Relaxed surfaces of Cu2Nb8O21 (C2/m)

Miller indices refer to the conventional cell with roughly a = 10.5 Å, b = 6.4 Å, c = 10.2 Å, beta = 100.2°. A slab's termination, or an adsorbate's site, needn't be the most stable one. Unless it was free, the lattice is the bulk crystal's, which may come from another functional.

A (010) slab (8 Cu, 32 Nb and 84 O atoms), relaxed in r2SCAN:
124
Lattice="10.1572 0 0 1.872 10.3693 0 0 0 27.6099" pbc="T T F"
O 7.479 1.572 7.848
O 9.905 2.899 7.84
O 8.025 4.822 7.809
O 4.004 5.547 7.809
O 2.125 7.471 7.84
O 4.551 8.797 7.848
Cu 0 0 8.406
O 5.079 0 8.502
O 1.579 0.758 8.515
O 10.45 9.611 8.515
O 3.287 2.354 8.61
O 8.742 8.015 8.61
Nb 8.074 3.206 8.799
O 5.897 3.536 8.766
O 6.133 6.834 8.766
Nb 3.955 7.163 8.799
Nb 6.911 0.171 9.003
Nb 1.187 2.717 9.025
Nb 4.186 4.005 9.011
Nb 7.843 6.364 9.011
Nb 10.843 7.652 9.025
Nb 5.118 10.198 9.003
O 1.959 4.366 9.194
O 10.07 6.004 9.194
O 7.21 1.73 10.19
O 9.575 2.82 10.168
O 7.757 4.651 10.241
O 4.272 5.718 10.241
O 2.454 7.55 10.168
O 4.819 8.639 10.19
Cu 0 0 10.745
Cu 0.936 5.185 10.686
O 3.374 0.456 10.891
O 8.656 9.914 10.891
O 1.536 2.218 11.012
O 3.898 3.523 10.994
O 8.132 6.847 10.994
O 10.493 8.151 11.012
O 9.18 0.917 12.215
Nb 6.988 1.269 12.178
Nb 3.165 2.067 12.217
Nb 9.982 2.659 12.183
O 9.877 4.658 12.249
Nb 4.145 5.214 12.176
Nb 7.885 5.155 12.176
O 2.152 5.711 12.249
Nb 2.047 7.711 12.183
Nb 8.864 8.302 12.217
Nb 5.041 9.1 12.178
O 2.849 9.453 12.215
O 5.268 1.689 12.272
O 7.915 3.087 12.26
O 4.114 7.282 12.26
O 6.761 8.681 12.272
O 6.015 5.185 12.369
O 3.193 0.468 13.321
O 1.52 2.452 13.33
O 10.509 7.917 13.33
O 8.836 9.901 13.321
O 3.804 3.561 13.354
O 8.226 6.809 13.354
Cu 0 0 13.783
Cu 0.936 5.185 13.827
O 7.29 1.624 14.256
O 9.573 2.732 14.279
O 7.9 4.717 14.289
O 4.129 5.653 14.289
O 2.456 7.637 14.279
O 4.74 8.745 14.256
O 5.079 0 15.241
O 3.178 2.097 15.35
O 5.825 3.496 15.338
O 6.204 6.873 15.338
O 8.851 8.272 15.35
Nb 3.209 0.029 15.434
O 1.216 0.527 15.361
Nb 1.111 2.526 15.427
Nb 7.928 3.118 15.392
Nb 4.105 3.915 15.432
O 1.913 4.268 15.395
O 10.116 6.101 15.395
Nb 7.924 6.454 15.432
Nb 4.101 7.252 15.392
Nb 10.918 7.843 15.427
O 10.813 9.843 15.361
Nb 8.821 10.34 15.434
O 7.196 1.662 16.616
O 9.557 2.966 16.598
O 2.472 7.403 16.598
O 4.834 8.707 16.616
O 7.72 4.729 16.718
O 4.31 5.64 16.718
Cu 0 0 16.924
Cu 0.936 5.185 16.865
O 3.336 0.533 17.369
O 1.518 2.365 17.442
O 3.883 3.454 17.42
O 8.146 6.915 17.42
O 10.511 8.004 17.442
O 8.693 9.836 17.369
O 9.134 0.819 18.416
O 2.895 9.55 18.416
Nb 6.907 1.179 18.599
Nb 9.907 2.467 18.585
Nb 4.182 5.014 18.607
Nb 7.847 5.356 18.607
Nb 2.123 7.902 18.585
Nb 5.122 9.19 18.599
O 5.197 1.649 18.844
Nb 3.019 1.978 18.81
Nb 9.01 8.391 18.81
O 6.833 8.72 18.844
O 7.806 2.83 19
O 4.223 7.539 19
O 9.514 4.426 19.095
O 6.015 5.185 19.108
O 2.515 5.943 19.095
Cu 0.936 5.185 19.204
O 3.068 0.363 19.801
O 1.189 2.286 19.77
O 3.615 3.613 19.762
O 8.415 6.757 19.762
O 10.841 8.083 19.77
O 8.961 10.007 19.801

A (110) slab (4 Cu, 16 Nb and 42 O atoms), relaxed in r2SCAN with the first 25 atoms held:
62
Lattice="6.1683 0 0 -1.5413 10.0396 0 0 0 25.4844" pbc="T T F"
O 2.454 8.173 10.681
O 1.815 0.298 10.904
Nb 1.732 2.524 11.063
O -0.35 2.294 11.164
O 1.845 4.262 11.295
O 3.796 6.048 11.277
Nb 1.835 6.437 11.493
O -0.1 6.019 11.667
Cu -1.213 9.143 11.77
Nb 1.827 9.792 11.803
O 3.415 1.852 12.029
O 1.256 7.989 12.638
O 5.015 0.131 12.846
O 1.04 2.13 12.996
Nb 5.164 2.136 13.125
O 4.893 3.995 13.134
Nb 4.621 5.855 13.142
O 2.576 5.861 13.271
O 4.77 7.86 13.421
O 2.36 0.001 13.629
O 0.202 6.139 14.239
Nb 0.249 8.238 14.464
Cu 3.288 8.887 14.497
O 3.717 1.971 14.6
Nb 1.782 1.553 14.774
O 2.093 1.457 6.717
O 2.173 4.647 7.181
Cu 1.224 9.868 7.16
O 4.45 2.587 7.54
O 2.121 8.326 7.616
O -0.115 6.447 7.694
Nb 2.553 2.823 7.784
Nb 1.693 6.395 7.834
O 5.81 0.295 8.204
O 3.583 6.655 8.694
O 0.948 2.553 9.057
Nb 3.611 8.802 9.066
Nb 5.209 1.996 9.22
O 5.14 4.277 9.45
O 3.248 2.502 9.616
O 1.18 6.099 9.641
Nb 5.203 6.016 9.702
O -1.033 8.192 9.933
O 4.467 0.342 10.119
O -0.178 1.923 14.996
O 1.752 3.726 14.995
Nb 1.943 5.488 15.159
O 3.913 5.67 15.212
O 1.846 7.664 15.225
O -0.302 9.893 15.655
O 2.902 9.935 15.981
O -0.832 7.655 16.244
Nb 4.475 1.972 16.486
O 2.63 1.865 16.702
O 4.959 3.759 16.719
Nb 5.237 5.704 16.796
O 1.061 5.68 16.948
Nb 4.268 9.343 17.062
O 5.683 1.1 17.76
Cu 2.352 6.795 17.764
O 3.343 8.314 18.189
O 4.415 5.906 18.29

A (310) slab (8 Cu, 32 Nb and 84 O atoms), relaxed in r2SCAN:
124
Lattice="10.1572 0 0 0.936 10.9315 0 0 0 26.6667" pbc="T T F"
O 10.61 9.562 7.279
O 2.235 4.175 7.449
O 7.197 10.002 7.418
O 1.775 0.639 7.707
O 6.38 7.495 7.826
Nb 8.936 10.242 8.039
O 10.131 2.835 8.102
O 6.038 3.978 8.145
Cu 9.44 4.622 8.204
O 10.607 6.23 8.214
O 7.623 1.304 8.304
Nb 2.192 2.495 8.41
O 4.007 2.224 8.485
O 4.068 6.022 8.475
O 4.385 9.559 8.547
Nb 2.011 9.972 8.504
Nb 2.168 5.707 8.725
Nb 5.94 5.991 8.797
Nb 5.994 2.343 9.026
Cu 9.456 7.559 8.958
Nb 6.059 9.272 9.008
O 2.149 8.097 9.092
O 9.593 0.08 9.151
O 8.004 5.614 9.191
O 8.434 9.123 9.443
Nb 9.34 2.019 9.574
O 5.536 0.372 9.671
O 2.089 4.032 9.801
O 1.258 1.719 10.001
O 7.655 2.965 10.074
O 5.866 7.508 10.116
O 2.328 10.126 10.415
O 6.001 5.002 10.62
O 9.817 3.708 10.733
O 1.955 6.242 10.694
O 5.288 2.527 10.814
Nb 8.11 4.851 10.993
Cu 9.275 10.269 11.099
O 10.196 8.468 11.157
O 5.961 9.613 11.153
Nb 2.192 8.227 11.306
O 9.514 1.081 11.486
Nb 1.285 4.571 11.625
Nb 5.072 0.647 11.698
O 3.224 0.735 11.732
O 3.909 8.051 11.72
Nb 1.264 0.758 11.831
O 9.806 5.757 11.781
O 7.692 6.731 11.768
O 3.391 4.409 11.933
Nb 6.056 7.887 12.11
O 7.059 0.454 12.245
Nb 5.126 4.16 12.225
O 1.413 2.74 12.372
O 7.311 4.02 12.545
Cu 8.217 2.142 12.638
Nb 9.405 7.588 12.624
O 1.972 9.845 12.697
O 5.38 6.128 12.817
O 7.69 8.733 12.919
O 1.335 7.375 13.018
O 5.09 2.271 13.111
O 1.323 4.838 13.556
O 6.014 10.665 13.649
O 9.817 9.308 13.748
O 1.034 0.981 13.85
Cu 8.353 4.967 14.029
O 5.377 8.195 13.969
Nb 8.101 10.452 14.042
O 9.26 3.089 14.122
O 5.001 4.369 14.294
Nb 1.287 2.949 14.442
O 9.511 6.655 14.422
Nb 1.293 10.153 14.557
O 3.022 2.7 14.733
Nb 5.149 6.351 14.836
O 8.878 0.378 14.899
O 6.765 1.352 14.886
O 3.189 6.374 14.935
O 3.441 9.989 14.947
Nb 5.128 2.538 15.041
Nb 1.341 6.462 14.969
O 7.057 6.028 15.181
Nb 5.158 9.813 15.36
O 1.388 8.427 15.514
O 7.31 9.573 15.509
Cu 8.232 7.771 15.567
Nb 8.461 2.258 15.673
O 6.753 3.401 15.934
O 1.126 4.582 15.853
O 4.458 0.867 15.973
O 0.412 2.107 16.046
O 5.021 7.914 16.251
O 8.915 4.144 16.592
O 1.483 10.532 16.55
O 5.155 5.39 16.666
O 4.324 3.077 16.865
O 0.878 6.737 16.996
Nb 7.23 5.09 17.093
O 9.073 8.917 17.224
O 8.567 1.495 17.476
O 6.977 7.028 17.516
Nb 0.42 4.766 17.64
O 5.201 9.943 17.575
Nb 1.291 8.768 17.659
Cu 8.051 10.482 17.709
Nb 0.473 1.118 17.87
Nb 4.245 1.402 17.941
O 2.964 8.482 18.119
O 2.345 1.087 18.192
O 2.406 4.885 18.181
Nb 5.338 8.069 18.162
Nb 4.221 4.614 18.256
O 8.947 5.805 18.363
O 5.964 0.879 18.453
Cu 7.131 2.487 18.463
O 0.375 3.131 18.522
O 6.44 4.274 18.564
Nb 8.571 7.798 18.628
O 0.969 10.545 18.841
O 4.639 6.47 18.96
O 4.178 2.934 19.217
O 10.309 8.038 19.249
O 6.896 8.479 19.387

A (001) slab (8 Cu, 32 Nb and 84 O atoms), relaxed in r2SCAN:
124
Lattice="6.4158 0 0 0 10.5369 0 0 0 34.7713" pbc="T T F"
O 6.052 3.792 6.803
O 3.571 9.06 6.803
Cu 4.752 4.85 7.538
Cu 4.872 10.119 7.538
Nb 0.016 2.547 8.075
Nb 3.192 7.815 8.075
O 6.194 0.625 8.328
O 1.848 2.725 8.304
O 3.43 5.893 8.328
O 1.36 7.993 8.304
O 4.342 2.63 8.442
O 5.282 7.899 8.442
Nb 3.173 2.595 9.838
Nb 0.035 7.863 9.838
O 6.39 2.733 10.064
O 3.234 8.001 10.064
O 2 1.003 10.246
O 1.208 6.272 10.246
O 2.036 4.177 10.42
O 1.171 9.446 10.42
Nb 6.386 0.538 10.475
O 4.369 1.034 10.464
O 4.383 4.167 10.518
Nb 3.238 5.807 10.475
O 5.255 6.302 10.464
O 5.241 9.436 10.518
Nb 0.008 4.645 10.756
Nb 3.2 9.913 10.756
O 3.135 2.561 12.237
O 0.073 7.83 12.237
O 0.053 0.918 12.31
O 3.155 6.187 12.31
O 0.069 4.484 12.486
O 3.138 9.752 12.486
Nb 3.203 2.464 13.981
Nb 0.005 7.733 13.981
O 4.408 0.738 14.211
Nb 6.41 1.213 14.212
O 5.232 2.908 14.199
O 5.216 6.006 14.211
Nb 3.214 6.482 14.212
O 4.392 8.176 14.199
O 2.015 0.75 14.269
O 1.17 2.899 14.262
O 1.193 6.018 14.269
O 2.038 8.167 14.262
O 3.203 4.439 14.607
O 0.005 9.708 14.607
Nb 0.008 4.478 14.671
Nb 3.2 9.747 14.671
O 6.401 1.085 16.254
O 3.211 2.536 16.295
O 1.162 4.465 16.322
O 5.264 4.454 16.303
O 3.223 6.354 16.254
O 6.413 7.804 16.295
O 2.046 9.733 16.322
O 4.36 9.722 16.303
Nb 3.209 4.373 16.722
Nb 6.415 9.641 16.722
Cu 1.598 1.812 17.38
Cu 4.818 1.797 17.391
Cu 1.61 7.08 17.38
Cu 4.805 7.066 17.391
Nb 0.001 4.505 18.049
Nb 3.207 9.773 18.049
O 4.37 4.413 18.449
O 5.254 9.681 18.449
O 3.205 1.074 18.477
O 0.015 2.524 18.517
O 2.056 4.424 18.468
O 0.003 6.342 18.477
O 3.193 7.792 18.517
O 1.152 9.692 18.468
Nb 3.216 4.399 20.101
Nb 6.408 9.668 20.101
O 6.411 4.438 20.164
O 3.213 9.707 20.164
O 5.246 0.71 20.509
O 4.401 2.859 20.503
O 4.378 5.979 20.509
O 5.223 8.128 20.503
O 1.184 0.702 20.573
Nb 0.006 2.396 20.559
O 2.008 2.871 20.561
O 2.024 5.97 20.573
Nb 3.202 7.664 20.559
O 1.2 8.14 20.561
Nb 3.212 1.145 20.791
Nb 6.411 6.413 20.791
O 3.277 4.394 22.285
O 6.346 9.662 22.285
O 3.281 1.048 22.534
O 6.363 2.691 22.462
O 6.343 6.316 22.534
O 3.261 7.959 22.462
Nb 3.216 4.233 24.016
Nb 6.408 9.501 24.016
O 2.047 2.576 24.308
Nb 0.03 3.071 24.296
O 1.175 4.71 24.253
O 1.161 7.844 24.308
Nb 3.178 8.339 24.296
O 2.033 9.979 24.253
O 5.244 4.7 24.351
O 4.379 9.969 24.351
O 4.416 2.606 24.526
O 5.207 7.874 24.526
O 0.026 0.876 24.707
O 3.182 6.145 24.707
Nb 3.243 1.015 24.933
Nb 6.381 6.283 24.933
O 2.074 0.979 26.329
O 1.134 6.247 26.329
O 0.222 2.984 26.443
O 2.986 8.253 26.443
O 4.568 0.884 26.467
O 5.056 6.153 26.467
Nb 6.4 1.062 26.696
Nb 3.224 6.331 26.696
Cu 1.544 4.027 27.234
Cu 1.664 9.296 27.234
O 2.844 5.086 27.968
O 0.363 10.354 27.968

A (010) slab (12 Cu, 48 Nb and 126 O atoms), relaxed in r2SCAN with the first 60 atoms held:
186
Lattice="10.1572 0 0 1.872 10.3693 0 0 0 34.0257" pbc="T T F"
O 7.274 1.634 14.236
O 7.837 4.707 14.221
O 4.192 5.663 14.221
O 4.755 8.736 14.236
O 9.578 2.801 14.258
O 2.451 7.568 14.258
Nb 3.199 0.016 15.409
O 5.079 0 15.409
O 1.24 0.547 15.409
O 3.184 2.1 15.409
Nb 1.116 2.529 15.409
Nb 7.957 3.118 15.409
O 5.805 3.494 15.409
Nb 4.104 3.936 15.409
O 1.891 4.237 15.409
O 10.138 6.133 15.409
Nb 7.926 6.433 15.409
O 6.225 6.875 15.409
Nb 4.073 7.251 15.409
Nb 10.913 7.84 15.409
O 8.845 8.269 15.409
O 10.789 9.823 15.409
Nb 8.83 10.353 15.409
O 7.274 1.634 16.582
O 9.578 2.801 16.56
O 7.837 4.707 16.597
O 4.192 5.663 16.597
O 2.451 7.568 16.56
O 4.755 8.736 16.582
Cu 0 0 17.012
Cu 0.936 5.185 17.014
O 3.256 0.478 17.429
O 3.819 3.551 17.444
O 8.21 6.818 17.444
O 8.773 9.891 17.429
O 1.515 2.383 17.466
O 10.514 7.986 17.466
O 9.202 0.948 18.617
Nb 6.99 1.248 18.617
O 5.289 1.69 18.617
Nb 3.137 2.066 18.617
Nb 9.977 2.656 18.617
O 7.909 3.085 18.617
O 9.853 4.638 18.617
Nb 4.135 5.201 18.617
O 6.015 5.185 18.617
Nb 7.894 5.168 18.617
O 2.176 5.731 18.617
O 4.12 7.285 18.617
Nb 2.052 7.714 18.617
Nb 8.892 8.303 18.617
O 6.741 8.679 18.617
Nb 5.04 9.121 18.617
O 2.827 9.421 18.617
O 3.256 0.478 19.804
O 1.515 2.383 19.768
O 3.819 3.551 19.79
O 8.21 6.818 19.79
O 10.514 7.986 19.768
O 8.773 9.891 19.804
O 7.472 1.568 7.837
O 9.902 2.903 7.83
O 8.02 4.823 7.791
O 4.01 5.546 7.791
O 2.127 7.466 7.83
O 4.558 8.801 7.837
Cu 0 0 8.423
O 5.079 0 8.516
O 1.578 0.759 8.519
O 10.451 9.61 8.519
O 3.286 2.357 8.608
O 8.744 8.012 8.608
Nb 8.075 3.21 8.789
O 5.896 3.539 8.766
O 6.134 6.83 8.766
Nb 3.954 7.159 8.789
Nb 6.915 0.177 8.998
Nb 1.187 2.722 9.015
Nb 4.184 4.012 9.003
Nb 7.845 6.357 9.003
Nb 10.842 7.648 9.015
Nb 5.114 10.192 8.998
O 1.958 4.371 9.175
O 10.071 5.999 9.175
O 7.213 1.728 10.182
O 9.576 2.798 10.156
O 7.784 4.646 10.222
O 4.246 5.723 10.222
O 2.453 7.572 10.156
O 4.816 8.641 10.182
Cu 0.936 5.185 10.67
Cu 0 0 10.772
O 3.357 0.454 10.903
O 8.672 9.915 10.903
O 1.538 2.236 11.006
O 3.886 3.526 10.994
O 8.143 6.843 10.994
O 10.491 8.133 11.006
O 9.181 0.912 12.249
Nb 6.988 1.272 12.177
O 5.269 1.698 12.247
Nb 3.166 2.064 12.201
Nb 9.979 2.659 12.172
O 7.921 3.081 12.231
O 9.886 4.656 12.231
Nb 4.141 5.217 12.176
Nb 7.888 5.153 12.176
O 2.143 5.713 12.231
O 4.109 7.288 12.231
Nb 2.05 7.71 12.172
Nb 8.863 8.305 12.201
O 6.761 8.672 12.247
Nb 5.042 9.097 12.177
O 2.848 9.457 12.249
O 6.015 5.185 12.276
O 3.242 0.473 13.346
O 1.52 2.403 13.329
O 10.509 7.966 13.329
O 8.788 9.896 13.346
O 3.796 3.55 13.361
O 8.233 6.819 13.361
Cu 0 0 13.838
Cu 0.936 5.185 13.836
Cu 0 0 20.19
Cu 0.936 5.185 20.188
O 7.297 1.635 20.665
O 9.573 2.782 20.697
O 7.852 4.712 20.679
O 4.178 5.658 20.679
O 2.456 7.588 20.697
O 4.732 8.735 20.665
O 5.079 0 21.749
O 1.207 0.528 21.794
O 3.173 2.103 21.795
Nb 7.927 3.12 21.825
O 5.825 3.487 21.779
Nb 4.106 3.912 21.848
O 1.912 4.272 21.777
O 10.117 6.097 21.777
Nb 7.924 6.457 21.848
O 6.205 6.882 21.779
Nb 4.102 7.249 21.825
O 8.857 8.266 21.795
O 10.822 9.841 21.794
Nb 3.205 0.032 21.85
Nb 1.114 2.525 21.853
Nb 10.915 7.844 21.853
Nb 8.824 10.337 21.85
O 7.207 1.659 23.032
O 9.555 2.949 23.02
O 2.474 7.421 23.02
O 4.822 8.711 23.032
O 7.736 4.731 23.123
O 4.293 5.639 23.123
Cu 0.936 5.185 23.254
Cu 0 0 23.356
O 3.31 0.539 23.804
O 3.88 3.457 23.844
O 8.149 6.912 23.844
O 8.72 9.831 23.804
O 1.517 2.387 23.869
O 10.512 7.982 23.869
O 9.135 0.814 24.851
O 2.894 9.555 24.851
Nb 6.909 1.173 25.022
Nb 9.906 2.463 25.011
Nb 4.178 5.007 25.027
Nb 7.851 5.362 25.027
Nb 2.123 7.906 25.011
Nb 5.12 9.197 25.022
Nb 3.018 1.974 25.237
Nb 9.011 8.395 25.237
O 5.198 1.646 25.259
O 6.832 8.724 25.259
O 7.808 2.827 25.418
O 4.222 7.542 25.418
O 9.515 4.425 25.506
O 6.015 5.185 25.51
O 2.514 5.944 25.506
Cu 0.936 5.185 25.603
O 3.074 0.361 26.234
O 1.191 2.282 26.195
O 3.622 3.616 26.188
O 8.408 6.753 26.188
O 10.838 8.088 26.195
O 8.956 10.008 26.234
